Relaxed surfaces of AlPtNb6 (Pm-3)

Miller indices refer to the conventional cell with roughly a = 5.2 Å. A slab's termination, or an adsorbate's site, needn't be the most stable one. Unless it was free, the lattice is the bulk crystal's, which may come from another functional.

A (111) slab (8 Al, 48 Nb and 8 Pt atoms, net moment 0.1 μB), relaxed in r2SCAN:
64
Lattice="7.3183 0 0 0 12.6757 0 0 0 26.7308" pbc="T T F"
Al 7.314 12.667 7.579
Nb 2.912 0.383 8.325
Nb 5.475 2.284 8.303
Nb 6.707 6.889 8.317
Nb 1.705 8.749 8.338
Nb 6.259 9.89 8.303
Nb 2.531 3.493 8.353
Pt 7.273 4.256 8.935
Pt 3.689 10.533 8.978
Nb 5.47 0.057 9.645
Nb 0.976 1.567 9.62
Nb 4.5 4.664 9.634
Nb 1.789 6.454 9.649
Nb 4.691 7.899 9.669
Nb 0.86 11.048 9.659
Al 3.66 2.09 10.429
Al 7.317 8.47 10.469
Nb 6.372 2.636 11.092
Nb 1.868 4.209 11.06
Nb 6.402 5.86 11.058
Nb 2.707 8.944 11.072
Nb 5.517 10.538 11.104
Nb 2.741 12.173 11.112
Pt 3.661 6.331 11.845
Pt 7.316 0.007 11.871
Nb 4.593 0.535 12.625
Nb 1.818 2.084 12.628
Nb 4.561 3.701 12.607
Nb 0.935 6.872 12.636
Nb 5.493 8.439 12.64
Nb 0.893 10.048 12.66
Al -0.001 4.231 13.355
Al 3.66 10.557 13.376
Nb 1.841 0.029 14.103
Nb 6.384 1.578 14.106
Nb 2.766 4.74 14.071
Nb 5.484 6.349 14.091
Nb 2.724 7.916 14.094
Nb 6.416 11.088 14.124
Pt 3.661 2.106 14.86
Pt 7.316 8.457 14.886
Nb 0.918 2.615 15.619
Nb 5.46 4.251 15.626
Nb 4.606 12.152 15.639
Nb 0.952 5.844 15.659
Nb 4.575 8.928 15.673
Nb 1.791 10.579 15.671
Al 7.317 0.023 16.302
Al 3.66 6.319 16.262
Nb 2.683 0.545 17.11
Nb 5.507 2.055 17.086
Nb 2.799 3.741 17.072
Nb 6.287 6.89 17.062
Nb 1.87 8.335 17.082
Nb 6.478 10.124 17.097
Pt 7.289 4.255 17.753
Pt 3.704 10.533 17.796
Nb 0.747 1.729 18.406
Nb 4.718 4.899 18.428
Nb 1.954 6.039 18.393
Nb 4.27 7.899 18.414
Nb 1.128 11.295 18.378
Nb 5.502 12.504 18.427
Al 3.664 2.121 19.152

A (111) slab (4 Al, 24 Nb and 4 Pt atoms, net moment 0.5 μB), relaxed in r2SCAN with the first 12 atoms held:
32
Lattice="7.3183 0 0 3.6592 6.3379 0 0 0 25.9901" pbc="T T F"
Nb 4.582 0.533 11.118
Nb 1.83 2.104 11.118
Nb 4.566 3.702 11.118
Pt 0 0 11.872
Nb 6.411 2.636 12.625
Nb 9.148 4.234 12.625
Nb 6.396 5.805 12.625
Al 3.659 2.113 13.365
Nb 8.225 1.589 14.106
Nb 4.582 4.758 14.106
Nb 9.148 6.329 14.106
Pt 7.318 4.225 14.859
Al 0 0 7.567
Nb 8.415 2.705 8.302
Nb 5.453 4.036 8.302
Nb 8.087 5.935 8.302
Pt 3.659 2.113 8.984
Nb 6.453 1.627 9.627
Nb 10.001 4.776 9.627
Nb 5.5 6.273 9.627
Al 7.318 4.225 10.405
Nb 2.695 0.499 15.673
Nb 5.538 2.084 15.673
Nb 2.744 3.754 15.673
Al 0 0 16.248
Nb 8.148 2.549 17.059
Nb 5.452 4.345 17.059
Nb 8.355 5.782 17.059
Pt 3.659 2.113 17.781
Nb 1.669 0.285 18.406
Nb 6.237 1.303 18.406
Nb 3.071 4.75 18.406

A (100) slab (2 Al, 12 Nb and 2 Pt atoms, net moment 0.5 μB), relaxed in r2SCAN with the first 8 atoms held:
16
Lattice="5.1748 0 0 0 5.1748 0 0 0 23.8251" pbc="T T F"
Nb 0 2.587 9.956
Al 0 0 11.26
Nb 2.587 1.305 11.26
Nb 2.587 3.87 11.26
Nb 0 2.587 12.565
Nb 1.305 0 13.848
Nb 3.87 0 13.848
Pt 2.587 2.587 13.848
Nb 0 2.587 7.517
Pt 2.587 2.587 8.582
Nb 1.254 0 8.757
Nb 3.921 0 8.757
Nb 0 2.587 15.285
Nb 2.587 1.315 16.288
Nb 2.587 3.86 16.288
Al 0 0 16.408

A (201) slab (10 Al, 60 Nb and 10 Pt atoms), relaxed in r2SCAN:
80
Lattice="5.1748 0 0 0 23.1426 0 0 0 26.3513" pbc="T T F"
Pt 2.587 1.264 7.676
Nb 2.587 8.071 8.179
Nb 2.587 19.637 8.152
Al 0 9.292 8.478
Al 0 20.847 8.479
Nb 0 0.775 8.559
Nb 0 6.469 8.627
Nb 0 12.386 8.617
Nb 0 18.04 8.609
Nb 1.255 3.499 8.766
Nb 3.92 3.499 8.766
Nb 1.253 15.054 8.765
Nb 3.922 15.054 8.765
Nb 2.587 10.343 9.148
Nb 2.587 21.936 9.128
Pt 2.587 5.766 9.62
Pt 2.587 17.33 9.593
Nb 2.587 12.757 10.191
Nb 2.587 1.134 10.342
Nb 0 5.178 10.849
Nb 1.284 8.118 10.826
Nb 3.891 8.118 10.826
Nb 0 11.055 10.807
Nb 0 16.758 10.84
Nb 1.285 19.68 10.821
Nb 3.889 19.68 10.821
Nb 0 22.596 10.796
Al 0 2.307 10.96
Al 0 13.896 10.953
Nb 2.587 3.484 11.526
Nb 2.587 15.077 11.532
Pt 2.587 10.435 11.972
Pt 2.587 21.97 11.97
Nb 2.587 5.825 12.539
Nb 2.587 17.404 12.51
Nb 0 9.796 13.049
Nb 0 21.377 13.066
Nb 1.309 1.148 13.19
Nb 3.866 1.148 13.19
Al 0 6.943 13.176
Nb 1.309 12.737 13.161
Nb 3.866 12.737 13.161
Al 0 18.514 13.176
Nb 0 4.09 13.302
Nb 0 15.651 13.285
Nb 2.587 8.06 13.812
Nb 2.587 19.625 13.841
Pt 2.587 3.451 14.379
Pt 2.587 15.058 14.382
Nb 2.587 10.402 14.825
Nb 2.587 21.951 14.82
Al 0 11.578 15.392
Al 0 23.132 15.398
Nb 0 2.83 15.545
Nb 1.284 5.768 15.525
Nb 3.891 5.768 15.525
Nb 0 8.708 15.502
Nb 1.285 17.348 15.53
Nb 3.889 17.348 15.53
Nb 0 20.27 15.511
Nb 0 14.432 15.555
Nb 2.587 12.752 16.009
Nb 2.587 1.129 16.16
Pt 2.587 8.12 16.731
Pt 2.587 19.698 16.758
Nb 2.587 3.542 17.203
Nb 2.587 15.092 17.224
Nb 1.255 10.387 17.585
Nb 3.92 10.387 17.585
Nb 1.253 21.974 17.587
Nb 3.922 21.974 17.587
Nb 0 1.499 17.734
Nb 0 7.416 17.724
Nb 0 18.988 17.742
Nb 0 13.111 17.792
Al 0 4.594 17.873
Al 0 16.181 17.873
Nb 2.587 5.815 18.172
Nb 2.587 17.391 18.199
Pt 2.587 12.622 18.676

A (211) slab (5 Al, 30 Nb and 5 Pt atoms), relaxed in r2SCAN:
40
Lattice="7.3183 0 0 0 8.9631 0 0 0 24.2957" pbc="T T F"
Nb 4.729 8.365 7.639
Nb 2.62 3.839 7.732
Al 7.28 2.867 7.936
Nb 1.915 0.558 7.975
Nb 5.532 5.098 7.989
Pt 0.02 7.43 8.086
Nb 4.46 2.253 8.497
Nb 2.84 6.814 8.535
Nb 0.903 5.232 9.404
Nb 6.351 0.735 9.554
Nb 1.827 2.194 9.977
Nb 5.399 6.723 9.986
Al 3.663 0.016 10.103
Pt 3.67 4.491 10.095
Nb 6.405 3.731 10.536
Nb 0.97 8.271 10.571
Nb 4.575 2.257 11.571
Nb 2.739 6.716 11.602
Pt 0 1.494 12.148
Nb 1.792 3.735 12.111
Al 0 5.975 12.148
Nb 5.527 8.215 12.185
Nb 2.743 0.731 12.725
Nb 4.579 5.234 12.693
Nb 6.349 3.68 13.724
Nb 0.914 8.22 13.759
Al 3.655 2.972 14.192
Pt 3.648 7.459 14.201
Nb 5.491 0.794 14.318
Nb 1.919 5.228 14.31
Nb 0.967 2.253 14.742
Nb 6.415 6.719 14.892
Nb 2.858 0.735 15.798
Nb 4.478 5.137 15.761
Pt 7.299 4.521 16.209
Nb 5.403 2.43 16.321
Nb 1.787 6.853 16.306
Al 0.038 0.12 16.359
Nb 4.698 8.112 16.564
Nb 2.59 3.585 16.657

A (210) slab (10 Al, 60 Nb and 10 Pt atoms, net moment 4.6 μB), relaxed in r2SCAN:
80
Lattice="5.1748 0 0 0 23.1426 0 0 0 26.3513" pbc="T T F"
Al 0 23.082 7.546
Nb 0 16.235 8.148
Nb 0 4.699 8.159
Nb 2.587 0.588 8.511
Nb 2.587 6.311 8.608
Nb 2.587 12.128 8.571
Pt 2.587 14.965 8.6
Nb 2.587 17.787 8.638
Pt 2.587 3.479 8.653
Nb 1.373 9.327 8.719
Nb 3.802 9.327 8.719
Nb 1.319 20.874 8.699
Nb 3.856 20.874 8.699
Nb 0 2.347 9.081
Nb 0 13.959 9.18
Al 0 6.986 9.702
Al 0 18.505 9.716
Nb 0 11.591 10.143
Nb 0 0.053 10.312
Nb 2.587 1.689 10.839
Nb 1.282 4.695 10.836
Nb 3.893 4.695 10.836
Nb 2.587 7.505 10.842
Nb 2.587 19.063 10.836
Pt 2.587 10.44 10.942
Nb 2.587 13.24 10.855
Nb 1.284 16.205 10.868
Nb 3.891 16.205 10.868
Pt 2.587 22.005 10.899
Nb 0 20.829 11.419
Nb 0 9.296 11.453
Al 0 2.358 11.996
Al 0 13.878 12.006
Nb 0 6.934 12.598
Nb 0 18.512 12.629
Nb 1.293 0.018 13.164
Nb 3.882 0.018 13.164
Nb 2.587 2.915 13.159
Pt 2.587 5.786 13.176
Nb 2.587 8.657 13.193
Nb 1.293 11.553 13.188
Nb 3.882 11.553 13.188
Nb 2.587 14.476 13.188
Pt 2.587 17.357 13.176
Nb 2.587 20.237 13.164
Nb 0 16.202 13.722
Nb 0 4.638 13.753
Al 0 20.836 14.345
Al 0 9.214 14.355
Nb 0 2.275 14.899
Nb 0 13.885 14.932
Pt 2.587 1.132 15.41
Nb 2.587 4.066 15.509
Nb 1.282 6.876 15.515
Nb 3.893 6.876 15.515
Nb 2.587 9.882 15.512
Pt 2.587 12.709 15.452
Nb 2.587 15.651 15.515
Nb 1.284 18.509 15.484
Nb 3.891 18.509 15.484
Nb 2.587 21.474 15.496
Nb 0 11.518 16.039
Nb 0 23.123 16.208
Al 0 4.585 16.65
Al 0 16.209 16.636
Nb 0 20.755 17.172
Nb 0 9.224 17.27
Nb 1.373 2.245 17.633
Nb 3.802 2.245 17.633
Nb 2.587 5.26 17.743
Pt 2.587 8.092 17.699
Nb 1.319 13.84 17.652
Nb 3.856 13.84 17.652
Nb 2.587 16.927 17.713
Nb 2.587 10.983 17.84
Pt 2.587 19.749 17.752
Nb 2.587 22.586 17.78
Nb 0 6.873 18.193
Nb 0 18.478 18.203
Al 0 11.631 18.805

A (110) slab (6 Al, 36 Nb and 6 Pt atoms, net moment 4.7 μB), relaxed in r2SCAN:
48
Lattice="5.1748 0 0 0 14.6366 0 0 0 25.7575" pbc="T T F"
Nb 1.273 12.776 7.678
Nb 3.901 12.776 7.678
Nb 0 0.935 8.377
Nb 2.587 10.035 8.438
Nb 2.587 2.574 8.465
Nb 0 8.377 8.487
Al 0 3.643 9.133
Pt 2.587 14.625 9.136
Pt 2.587 7.397 9.326
Al 0 10.952 9.346
Nb 2.587 4.574 10.063
Nb 0 6.461 10.068
Nb 0 13.709 10.146
Nb 2.587 11.838 10.217
Nb 1.289 1.849 11.017
Nb 3.886 1.849 11.017
Nb 1.288 9.167 11.101
Nb 3.887 9.167 11.101
Nb 0 4.606 11.863
Nb 2.587 6.344 11.948
Nb 2.587 13.773 11.911
Nb 0 11.887 12.063
Pt 2.587 3.645 12.802
Al 0 0 12.879
Al 0 7.318 12.879
Pt 2.587 10.992 12.955
Nb 0 2.75 13.694
Nb 2.587 0.863 13.846
Nb 2.587 8.292 13.809
Nb 0 10.031 13.895
Nb 1.288 5.47 14.657
Nb 3.887 5.47 14.657
Nb 1.289 12.787 14.741
Nb 3.886 12.787 14.741
Nb 2.587 2.799 15.541
Nb 0 0.927 15.611
Nb 0 8.176 15.689
Nb 2.587 10.063 15.695
Al 0 3.685 16.412
Pt 2.587 7.24 16.431
Pt 2.587 0.012 16.622
Al 0 10.993 16.625
Nb 2.587 4.602 17.32
Nb 0 6.26 17.271
Nb 2.587 12.063 17.292
Nb 0 13.702 17.38
Nb 1.273 1.861 18.079
Nb 3.901 1.861 18.079

A (221) slab (12 Al, 72 Nb and 12 Pt atoms), relaxed in r2SCAN:
96
Lattice="11.5713 0 0 -4.6285 13.8855 0 0 0 25.1442" pbc="T T F"
Nb 7.912 5.894 7.631
Nb 5.585 12.862 7.639
Pt -1.138 7.188 7.685
Nb 7.926 0.561 8.145
Nb 5.578 7.515 8.139
Al 2.404 4.676 8.307
Al 0.104 11.595 8.322
Nb 5.455 4.518 8.406
Nb 3.15 11.472 8.416
Nb -0.374 4.548 8.464
Nb -2.67 11.354 8.519
Nb 7.99 8.388 8.821
Nb 10.351 1.485 8.858
Nb 1.263 7.298 9.098
Nb 3.645 0.352 9.175
Pt 5.846 1.957 9.218
Nb 8.107 3.806 9.178
Pt 3.492 8.88 9.229
Nb 5.788 10.763 9.157
Nb 1.153 2.308 9.489
Nb -1.16 9.243 9.457
Nb -4.114 13.126 9.831
Nb -1.823 6.085 9.995
Nb 4.097 6.128 10.008
Nb 1.785 13.073 10.003
Al 6.919 6.163 10.146
Al 4.619 13.123 10.147
Nb 3.446 3.091 10.421
Nb 1.149 10.03 10.439
Nb 8.139 1.716 10.821
Nb 1.151 5.291 10.766
Nb 5.831 8.65 10.797
Nb -1.164 12.233 10.751
Pt -1.153 3.471 10.868
Pt 8.086 10.442 10.868
Nb 5.793 3.86 11.286
Nb 3.489 10.822 11.279
Nb 5.199 0.741 11.712
Al 2.317 0.788 11.681
Nb 11.026 0.797 11.714
Al 0.002 7.725 11.693
Nb 2.895 7.691 11.714
Nb 8.703 7.751 11.705
Nb 8.095 4.621 12.203
Nb 5.798 11.567 12.161
Nb 1.163 3.291 12.46
Nb -1.141 10.236 12.452
Pt 3.47 5.013 12.574
Pt 1.159 11.958 12.57
Nb 5.77 6.735 12.692
Nb 3.466 13.681 12.684
Nb -3.466 12.35 12.941
Nb -1.17 5.404 12.983
Nb 4.058 2.345 13.432
Nb 9.803 2.289 13.43
Nb 7.497 9.22 13.439
Nb 1.734 9.28 13.43
Al 6.94 2.298 13.463
Al 4.626 9.246 13.451
Nb 1.14 6.149 13.865
Nb -1.165 13.111 13.859
Nb 1.118 1.37 14.323
Pt 8.114 6.529 14.276
Nb -1.202 8.321 14.347
Pt 5.781 13.5 14.276
Nb 5.792 4.738 14.393
Nb 3.478 11.681 14.379
Nb 3.479 6.941 14.705
Nb 1.182 13.88 14.723
Al 0.01 3.848 14.997
Al -2.291 10.809 14.998
Nb 2.843 3.899 15.141
Nb 0.531 10.844 15.136
Nb 6.451 10.886 15.149
Nb 8.743 3.845 15.313
Nb 8.104 0.777 15.655
Nb 5.789 7.728 15.687
Pt 3.411 1.129 15.926
Pt 1.137 8.092 15.915
Nb 5.612 2.733 15.97
Nb -1.159 6.208 15.987
Nb 3.366 9.674 16.046
Nb -3.478 13.165 15.966
Nb 10.478 1.601 16.287
Nb 8.209 8.583 16.323
Nb 7.299 5.617 16.625
Nb 1.479 5.499 16.728
Nb 5.002 12.423 16.681
Nb -0.826 12.453 16.738
Al 4.524 5.376 16.822
Al 2.224 12.295 16.837
Nb 1.331 2.525 16.999
Nb -0.949 9.457 17.006
Nb -0.957 4.109 17.506
Pt 5.767 9.783 17.459
Nb -3.284 11.077 17.513

A (312) slab (8 Al, 48 Nb and 8 Pt atoms), relaxed in r2SCAN with the first 24 atoms held:
64
Lattice="8.9631 0 0 -2.9877 11.1789 0 0 0 25.513" pbc="T T F"
Nb 3.728 2.204 11.202
Nb -0.741 10.582 11.208
Nb 8.222 0.406 11.539
Pt 1.494 8.783 11.545
Al 5.975 8.783 11.545
Nb 6.716 5.982 11.551
Nb 2.247 4.184 11.888
Nb 3.728 6.985 11.882
Nb -0.741 3.395 12.591
Nb 0.741 6.197 12.585
Pt 1.494 1.597 12.928
Al 5.975 1.597 12.928
Nb 5.235 4.398 12.922
Nb 3.728 9.974 12.934
Nb -0.741 8.176 13.271
Nb 0.741 10.978 13.265
Nb 5.235 7.388 13.974
Nb -2.247 10.189 13.968
Nb 3.728 2.788 14.317
Pt -1.494 5.589 14.311
Al 2.988 5.589 14.311
Nb 2.247 8.391 14.305
Nb 0.741 3.791 14.648
Nb 8.222 0.99 14.654
Al 2.879 8.012 7.495
Nb 3.808 5.39 7.665
Pt -1.464 7.952 7.695
Nb 2.391 10.889 7.718
Nb 0.625 6.08 7.816
Nb -0.626 3.267 8.01
Nb 5.056 2.6 8.496
Nb 6.802 5.289 8.586
Al 2.942 0.792 8.772
Nb 2.264 3.737 8.784
Nb 0.754 9.236 8.808
Pt 7.441 0.846 8.862
Nb 5.223 7.328 9.086
Nb -2.445 10.22 9.13
Nb 2.179 6.588 9.822
Nb 3.745 9.37 9.858
Nb 0.767 2.037 10.147
Al 0.026 4.802 10.227
Pt 4.467 4.791 10.224
Nb -0.683 7.572 10.2
Nb 6.735 3.059 10.449
Nb 5.176 0.207 10.501
Nb 5.226 0.129 15.392
Nb 6.744 2.971 15.423
Nb 2.243 1.137 15.62
Al -0.007 9.579 15.564
Nb 0.748 6.816 15.833
Pt 4.515 9.564 15.782
Nb 5.156 4.997 15.954
Nb 6.847 7.796 16.057
Nb 3.727 7.016 16.563
Nb 2.348 4.228 16.671
Nb -0.845 4.915 16.828
Pt 4.495 2.393 16.921
Nb -2.236 10.566 16.963
Al 0.144 2.296 17.067
Nb 2.174 9.149 17.246
Nb 6.79 0.785 17.287
Nb 0.507 11.109 17.776
Nb -0.418 8.41 17.942

A (321) slab (8 Al, 48 Nb and 8 Pt atoms), relaxed in r2SCAN:
64
Lattice="8.9631 0 0 2.9877 11.1789 0 0 0 25.1702" pbc="T T F"
Nb 3.393 8.747 7.625
Nb 5.402 5.941 7.823
Al 5.888 10.408 7.832
Nb 8.378 1.734 7.93
Pt 10.312 10.407 7.926
Nb 9.731 7.441 7.955
Nb 5.103 0.973 8.151
Nb 3.753 3.818 8.221
Nb 2.304 1.88 8.844
Nb 9.638 4.483 8.776
Nb 6.812 3.49 9.119
Pt 7.55 6.395 9.112
Nb 8.196 9.166 9.119
Al 2.967 6.353 9.152
Nb 5.159 8.202 9.417
Nb 3.728 11.025 9.538
Nb 6.725 0.699 10.163
Nb 11.219 8.925 10.196
Nb 5.219 5.17 10.441
Pt 4.501 2.407 10.526
Al 8.993 2.402 10.542
Nb 6.77 10.758 10.497
Nb 2.226 4.188 10.857
Nb 9.725 6.971 10.873
Nb 8.223 4.955 11.492
Nb 6.719 7.765 11.505
Nb 2.254 1.195 11.856
Nb 3.725 6.802 11.915
Pt 4.506 9.568 11.888
Al 8.954 9.573 11.909
Nb 6.74 2.975 12.246
Nb 8.232 0.191 12.262
Nb 5.211 1.017 12.925
Nb 3.719 3.801 12.908
Nb 9.697 2.797 13.314
Al 5.984 5.599 13.262
Pt 10.432 5.603 13.283
Nb 2.25 8.37 13.255
Nb 8.219 7.406 13.665
Nb 6.715 10.216 13.678
Nb 5.213 8.201 14.297
Nb 3.749 10.984 14.313
Al 2.957 1.59 14.628
Pt 7.449 1.586 14.644
Nb 8.169 4.413 14.673
Nb 9.719 10.002 14.729
Nb 5.226 3.294 15.008
Nb 3.719 6.247 14.974
Nb 2.248 4.146 15.632
Nb 9.779 6.969 15.753
Al 3.008 8.818 16.018
Nb 5.138 0.502 16.051
Nb 6.742 6.005 16.051
Pt 7.388 8.776 16.058
Nb 0.684 2.113 16.326
Nb 5.301 10.689 16.394
Nb 8.197 0.174 16.949
Nb 6.848 3.019 17.02
Nb 3.572 2.259 17.24
Pt 4.626 4.764 17.244
Nb 5.207 7.73 17.215
Al 9.051 4.764 17.338
Nb 9.536 9.231 17.348
Nb 2.583 6.425 17.545
